Relaxed surfaces of Li4Mn3CrP4O16 (Pm)

Miller indices refer to the conventional cell with roughly a = 4.8 Å, b = 6.2 Å, c = 10.5 Å, beta = 91.0°. A slab's termination, or an adsorbate's site, needn't be the most stable one. Unless it was free, the lattice is the bulk crystal's, which may come from another functional.

A (10-1) slab (3 Cr, 12 Li, 9 Mn, 48 O and 12 P atoms, net moment 3 μB), relaxed in r2SCAN with the first 32 atoms held:
84
Lattice="6.1466 0 0 0 11.2557 0 0 0 27.2638" pbc="T T F"
Li 1.517 1.933 11.496
Li 4.63 1.933 11.496
Li 1.519 7.485 11.454
Li 4.628 7.485 11.454
O 1.828 3.946 11.978
O 4.319 3.946 11.978
O 3.073 8.891 12.177
O 0 8.495 12.508
Mn 0 4.819 12.556
P 3.073 3.579 12.824
Mn 0 10.581 12.821
O 3.073 2.038 12.939
O 0 1.521 13.054
O 1.22 6.525 13.38
O 4.927 6.525 13.38
P 0 7.449 13.643
P 3.073 9.464 13.589
O 1.847 10.374 13.885
O 4.3 10.374 13.885
O 3.073 4.283 14.19
Cr 3.073 6.357 14.316
P 0 2.169 14.436
O 0 3.709 14.385
Mn 3.073 0.857 14.696
O 3.073 8.36 14.677
O 0 8.063 15.039
O 1.233 1.758 15.295
O 4.914 1.758 15.295
Li 1.517 3.844 15.81
Li 4.63 3.844 15.81
Li 1.519 9.396 15.768
Li 4.628 9.396 15.768
Li 4.418 5.912 7.45
O 1.794 2.013 7.634
O 4.346 2.187 7.631
Li 1.461 0.126 7.664
O 3.122 7.112 7.839
O 6.102 6.672 8.175
Mn 0.004 2.856 8.311
P 3.118 1.742 8.42
O 3.089 0.205 8.64
Mn 6.115 8.611 8.795
O 0.09 10.721 8.788
O 4.876 4.697 8.942
O 1.148 4.572 9.052
P 6.137 5.563 9.261
P 3.062 7.592 9.253
O 1.849 8.529 9.565
O 4.279 8.508 9.643
O 3.07 2.44 9.813
O 6.145 1.727 10.045
Cr 3.037 4.467 9.969
P 0.028 0.194 10.143
O 3.023 6.482 10.335
Mn 3.09 10.259 10.372
O 6.126 6.174 10.665
O 4.941 11.046 10.984
O 1.258 11.099 11.022
O 1.848 5.923 16.249
O 4.345 5.883 16.225
O 3.052 10.812 16.489
O 6.088 10.342 16.886
Mn 0.022 6.67 16.952
P 3.096 5.537 17.07
Mn 6.114 1.227 17.174
O 3.07 4.001 17.18
O 6.14 3.368 17.388
O 1.209 8.394 17.747
P 3.073 0.129 17.911
O 4.95 8.355 17.864
P 6.144 9.343 18.07
O 4.234 1.108 18.153
O 1.814 0.983 18.267
O 3.146 6.266 18.424
Cr 3.064 8.308 18.422
O 0.017 5.53 18.694
P 0.031 3.981 18.817
Mn 3.064 2.845 18.897
O 3.045 10.228 18.938
O 0.058 9.953 19.429
O 1.25 3.479 19.587
O 4.842 3.683 19.576
Li 4.499 5.597 19.596
Li 1.434 11.037 19.793

A (10-1) slab (3 Cr, 12 Li, 9 Mn, 48 O and 12 P atoms, net moment 3 μB), relaxed in r2SCAN with the first 48 atoms held:
84
Lattice="6.1466 0 0 0 11.2557 0 0 0 30.0829" pbc="T T F"
O 3.073 8.891 11.454
Mn 0 4.819 11.832
O 0 8.495 11.784
P 3.073 3.579 12.1
Mn 0 10.581 12.098
O 3.073 2.038 12.216
O 0 1.521 12.331
O 1.22 6.525 12.657
O 4.927 6.525 12.657
P 0 7.449 12.92
P 3.073 9.464 12.866
O 1.847 10.374 13.161
O 4.3 10.374 13.161
O 3.073 4.283 13.467
Cr 3.073 6.357 13.592
P 0 2.169 13.713
O 0 3.709 13.662
Mn 3.073 0.857 13.972
O 3.073 8.36 13.954
O 0 8.063 14.315
O 1.233 1.758 14.572
O 4.914 1.758 14.572
Li 1.519 9.396 15.044
Li 4.628 9.396 15.044
Li 1.517 3.844 15.087
Li 4.63 3.844 15.087
O 1.828 5.857 15.569
O 4.319 5.857 15.569
O 3.073 10.801 15.768
Mn 0 6.729 16.146
O 0 10.406 16.098
Mn 0 1.236 16.411
P 3.073 5.49 16.414
O 3.073 3.949 16.53
O 0 3.431 16.645
O 1.22 8.436 16.971
O 4.927 8.436 16.971
P 3.073 0.119 17.18
P 0 9.36 17.234
O 1.847 1.029 17.475
O 4.3 1.029 17.475
O 3.073 6.193 17.781
Cr 3.073 8.267 17.906
P 0 4.079 18.027
O 0 5.62 17.975
Mn 3.073 2.768 18.286
O 3.073 10.271 18.268
O 0 9.974 18.629
O 3.073 7.008 7.176
O 0 10.92 8.049
Mn 0 8.923 8.14
P 3.073 7.557 8.531
O 1.841 8.588 8.814
O 4.306 8.588 8.814
P 0 0.35 9.405
O 0 1.854 9.466
Mn 3.073 10.192 9.732
O 3.073 6.677 9.781
O 1.253 11.108 10.251
O 4.894 11.108 10.251
Li 1.749 7.581 10.829
Li 4.397 7.581 10.829
Li 1.358 2.024 10.901
Li 4.789 2.024 10.901
O 1.787 3.925 11.315
O 4.36 3.925 11.315
O 1.291 3.701 18.797
O 4.856 3.701 18.797
Li 1.702 5.626 19.26
Li 4.444 5.626 19.26
Li 1.316 11.225 19.311
Li 4.83 11.225 19.311
O 1.805 7.768 19.866
O 4.341 7.768 19.866
O 0 0.9 20.332
Mn 0 8.659 20.391
O 3.073 5.805 20.689
P 3.073 7.313 20.694
O 1.224 10.261 21.312
O 4.922 10.261 21.312
P 0 0.036 21.598
O 3.073 8.033 22.046
Cr 3.073 9.954 21.953
O 0 0.615 22.939

A (010) slab (2 Cr, 8 Li, 6 Mn, 32 O and 8 P atoms, net moment 2 μB), relaxed in r2SCAN with the first 22 atoms held:
56
Lattice="4.7181 0 0 0.1597 10.2913 0 0 0 26.5717" pbc="T T F"
O 1.392 0.477 11.73
Mn 2.52 2.269 11.73
P 0.436 4.242 11.73
O 3.63 4.195 11.73
O 0.983 5.692 11.73
Cr 4.559 7.378 11.73
O 3.605 9.223 11.73
P 2.07 9.313 11.73
O 1.074 3.53 12.957
O 1.446 8.635 12.976
Li 2.4 5.186 13.285
Li 0.19 10.28 13.287
O 3.433 1.688 13.571
O 3.772 6.845 13.584
O 1.288 0.997 14.804
P 2.814 0.964 14.804
Mn 0.185 2.91 14.804
O 3.772 4.69 14.804
O 1.193 6.11 14.804
P 4.387 6.106 14.804
Mn 2.327 8.071 14.804
O 3.55 9.826 14.804
Li 4.709 0.257 7.307
O 3.48 1.763 7.44
O 4.026 7.152 7.508
O 1.246 1.111 8.516
O 4.032 4.766 8.479
O 3.43 9.848 8.525
P 2.775 1.024 8.584
P 4.537 6.217 8.592
Mn 0.068 2.953 8.743
O 1.338 6.253 8.747
Mn 2.495 7.961 8.736
O 3.367 1.636 9.896
O 3.831 6.768 9.913
Li 2.447 5.25 10.061
Li 4.784 10.222 10.28
O 1.067 3.507 10.51
O 1.461 8.661 10.469
O 3.431 1.698 16.036
O 3.782 6.802 16.063
Li 2.352 5.177 16.243
Li 4.815 10.206 16.435
O 1.459 8.783 16.512
O 1.064 3.504 16.626
Cr 4.787 7.444 17.738
Mn 2.43 2.203 17.809
O 3.669 9.118 17.766
P 0.485 4.176 17.913
O 1.015 5.639 17.887
P 2.141 9.226 17.868
O 3.676 4.096 17.982
O 1.585 0.408 18.064
O 1.521 8.265 18.89
O 1.202 3.49 19.08
Li 2.448 5.041 19.148

A (10-2) slab (3 Cr, 12 Li, 9 Mn, 48 O and 12 P atoms, net moment 3 μB), relaxed in r2SCAN with the first 32 atoms held:
84
Lattice="6.1466 0 0 0 13.8551 0 0 0 25.0133" pbc="T T F"
O 0 10.818 10.645
Li 1.519 5.292 10.771
Li 4.628 5.292 10.771
O 3.073 13.796 10.864
O 3.073 6.852 11.021
Mn 0 8.659 11.106
O 0 13.312 11.228
O 0 6.579 11.458
P 0 11.864 11.756
P 3.073 7.837 12.184
O 1.847 8.793 12.182
O 4.3 8.793 12.182
O 1.828 2.091 12.371
O 4.319 2.091 12.371
Mn 3.073 10.698 12.411
Li 1.517 0.029 12.54
Li 4.63 0.029 12.54
Mn 0 3.1 12.648
O 1.233 11.741 12.7
O 4.914 11.741 12.7
O 1.22 4.979 12.901
O 4.927 4.979 12.901
P 0 5.939 12.863
P 3.073 2.006 13.289
O 3.073 7.126 13.562
Cr 3.073 5.11 13.842
O 3.073 0.578 13.878
O 0 6.957 13.998
O 0 0.122 14.149
Li 1.519 8.45 14.276
Li 4.628 8.45 14.276
O 3.073 3.1 14.369
O 0 7.521 7.272
O 3.073 3.826 7.469
Mn 0 5.537 7.771
O 0 10.097 7.766
O 0 3.574 8.104
P 0 8.666 8.26
P 3.073 4.696 8.644
O 1.862 5.72 8.771
O 4.285 5.72 8.771
O 1.786 12.761 8.916
O 4.361 12.761 8.916
Mn 3.073 7.512 9.011
Li 1.347 10.798 9.057
Li 4.8 10.798 9.057
O 1.253 8.559 9.24
O 4.894 8.559 9.24
Mn 0 13.838 9.186
P 0 2.81 9.398
O 1.198 1.806 9.501
O 4.948 1.806 9.501
P 3.073 12.697 9.756
O 3.073 3.969 10.059
Cr 3.073 1.969 10.22
O 3.073 11.266 10.396
O 0 3.775 10.613
O 3.073 9.993 14.589
Mn 0 11.839 14.554
O 0 2.603 14.837
O 0 9.678 15.069
P 0 1.129 15.331
P 3.073 10.979 15.738
Mn 3.073 0.086 15.846
O 1.839 11.916 15.802
O 4.308 11.916 15.802
Li 1.695 3.066 15.903
Li 4.451 3.066 15.903
O 1.807 5.259 15.874
O 4.34 5.259 15.874
Mn 0 6.175 15.974
O 1.276 0.983 16.196
O 4.87 0.983 16.196
P 0 9.061 16.48
O 1.199 8.082 16.57
O 4.947 8.082 16.57
P 3.073 5.116 16.807
O 3.073 10.217 17.12
Cr 3.073 8.134 17.223
O 3.073 3.688 17.298
O 0 10.119 17.577
Li 1.472 11.221 17.659
Li 4.674 11.221 17.659
O 3.073 6.263 17.818

A (110) slab (3 Cr, 12 Li, 9 Mn, 48 O and 12 P atoms, net moment 3 μB), relaxed in r2SCAN with the first 34 atoms held:
84
Lattice="7.7486 0 0 0.0972 10.2921 0 0 0 25.5397" pbc="T T F"
O 5.216 0.965 10.842
O 1.374 4.079 10.838
Li 7.183 5.002 10.882
O 5.201 5.993 10.924
Li 3.285 10.2 10.915
O 1.316 9.19 10.976
Cr 4.635 2.801 11.622
Mn 0.683 2.107 11.714
O 2.911 6.646 11.9
O 6.781 8.488 11.919
O 2.67 1.538 12.121
O 6.584 3.328 12.133
P 4.273 5.931 12.132
P 0.387 9.208 12.187
O 3.94 4.476 12.548
O 7.687 0.34 12.662
Li 1.844 4.979 12.731
Li 5.754 10.176 12.81
O 7.552 5.473 12.902
O 3.691 9.686 12.937
P 3.278 0.844 13.366
P 7.178 4.051 13.372
O 4.857 6.627 13.394
O 0.988 8.47 13.42
O 4.646 1.519 13.637
O 0.771 3.31 13.618
Mn 6.863 7.242 13.821
Mn 3.004 7.884 13.809
O 2.343 0.919 14.584
O 6.249 4.033 14.581
Li 4.31 4.956 14.625
O 2.328 5.947 14.666
O 6.192 9.144 14.719
Li 0.412 10.154 14.657
Li 1.499 7.38 6.833
O 0.179 6.238 7.074
O 3.976 10.117 7.377
O 1.936 8.634 8.071
O 5.704 6.866 8.229
Mn 3.574 1.869 8.255
P 7.06 6.147 8.289
O 1.663 3.319 8.415
O 5.68 1.852 8.512
Cr 7.463 2.917 8.481
P 3.143 9.51 8.477
O 6.647 4.664 8.624
Li 4.7 5.389 9.09
O 2.441 0.474 9.215
O 2.712 5.517 9.185
O 6.519 9.749 9.18
Li 0.754 9.938 9.271
P 6.162 0.872 9.631
P 2.303 4.104 9.603
O 7.755 6.682 9.603
O 3.837 8.692 9.614
O 3.636 3.322 9.83
O 7.598 1.455 9.903
Mn 1.998 7.298 10.027
Mn 5.818 7.971 10.025
Cr 1.7 2.77 15.405
Mn 5.47 2.101 15.537
O 7.742 6.586 15.59
O 3.88 8.425 15.665
O 7.403 1.404 15.863
P 1.382 5.908 15.871
P 5.23 9.167 15.935
O 3.823 3.451 16.057
O 1.05 4.479 16.283
Li 6.853 4.741 16.272
O 5.077 5.571 16.341
Li 2.807 0.2 16.371
O 4.757 0.29 16.364
O 1.001 9.722 16.675
O 1.878 6.809 17.046
P 0.438 0.883 17.11
P 4.528 4.322 17.14
Mn 0.078 8.037 17.115
O 5.814 8.341 17.136
O 1.754 1.676 17.176
Mn 3.953 6.959 17.294
O 5.773 3.501 17.551
O 3.714 4.939 18.25
O 7.379 0.855 18.374
Li 6.239 2.188 18.705
